Relaxed crystal structures

AgHgSBr (Pmma), relaxed in r2SCAN+rVV10:
{"group": "Pmma", "cell": {"a": 6.751, "b": 4.611, "c": 6.79}, "sites": [["Hg", "2a", 0, 0, 0], ["S", "2e", 0.25, 0, 0.2489], ["Ag", "2f", 0.25, 0.5, 0.3833], ["Br", "2f", 0.25, 0.5, 0.7728]]}

AgHgSCl (Pmma), relaxed in r2SCAN+rVV10:
{"group": "Pmma", "cell": {"a": 6.587, "b": 4.581, "c": 6.503}, "sites": [["Hg", "2a", 0, 0, 0], ["S", "2e", 0.25, 0, 0.2662], ["Ag", "2f", 0.25, 0.5, 0.4082], ["Cl", "2f", 0.25, 0.5, 0.7958]]}

AgHgSBr (P4/mmm), relaxed in r2SCAN+rVV10:
{"group": "P4/mmm", "cell": {"a": 9.439, "c": 4.75}, "sites": [["Hg", "4l", 0.2634, 0, 0], ["S", "4j", 0.2519, 0.2519, 0], ["Ag", "4k", 0.2982, 0.2982, 0.5], ["Br", "1b", 0, 0, 0.5], ["Br", "1d", 0.5, 0.5, 0.5], ["Br", "2e", 0, 0.5, 0.5]]}

AgHgSCl (Pbam), relaxed in r2SCAN+rVV10:
{"group": "Pbam", "cell": {"a": 6.737, "b": 12.718, "c": 4.49}, "sites": [["Ag", "4g", 0.2085, 0.0432, 0], ["Hg", "4h", 0.1255, 0.7572, 0.5], ["S", "4h", 0.137, 0.1178, 0.5], ["Cl", "4g", 0.1254, 0.3638, 0]]}

AgHgSBr (P2/m), relaxed in r2SCAN+rVV10:
{"group": "P2/m", "cell": {"a": 6.855, "b": 4.558, "c": 6.72, "beta": 103.56}, "sites": [["Ag", "2m", 0.2187, 0, 0.6022], ["Hg", "1b", 0, 0.5, 0], ["Hg", "1e", 0.5, 0.5, 0], ["S", "2n", 0.1923, 0.5, 0.7437], ["Br", "2m", 0.3021, 0, 0.2344]]}

AgHgSCl (P2/m), relaxed in r2SCAN+rVV10:
{"group": "P2/m", "cell": {"a": 6.744, "b": 4.502, "c": 6.534, "beta": 103.21}, "sites": [["Ag", "2m", 0.2258, 0, 0.5863], ["Hg", "1b", 0, 0.5, 0], ["Hg", "1e", 0.5, 0.5, 0], ["S", "2n", 0.192, 0.5, 0.7354], ["Cl", "2m", 0.3064, 0, 0.2257]]}

AgHgSI (P2/m), relaxed in r2SCAN+rVV10:
{"group": "P2/m", "cell": {"a": 7.033, "b": 4.603, "c": 7.089, "beta": 101.2}, "sites": [["Ag", "2m", 0.2044, 0, 0.6223], ["Hg", "1b", 0, 0.5, 0], ["Hg", "1e", 0.5, 0.5, 0], ["S", "2n", 0.2056, 0.5, 0.7635], ["I", "2m", 0.287, 0, 0.2515]]}
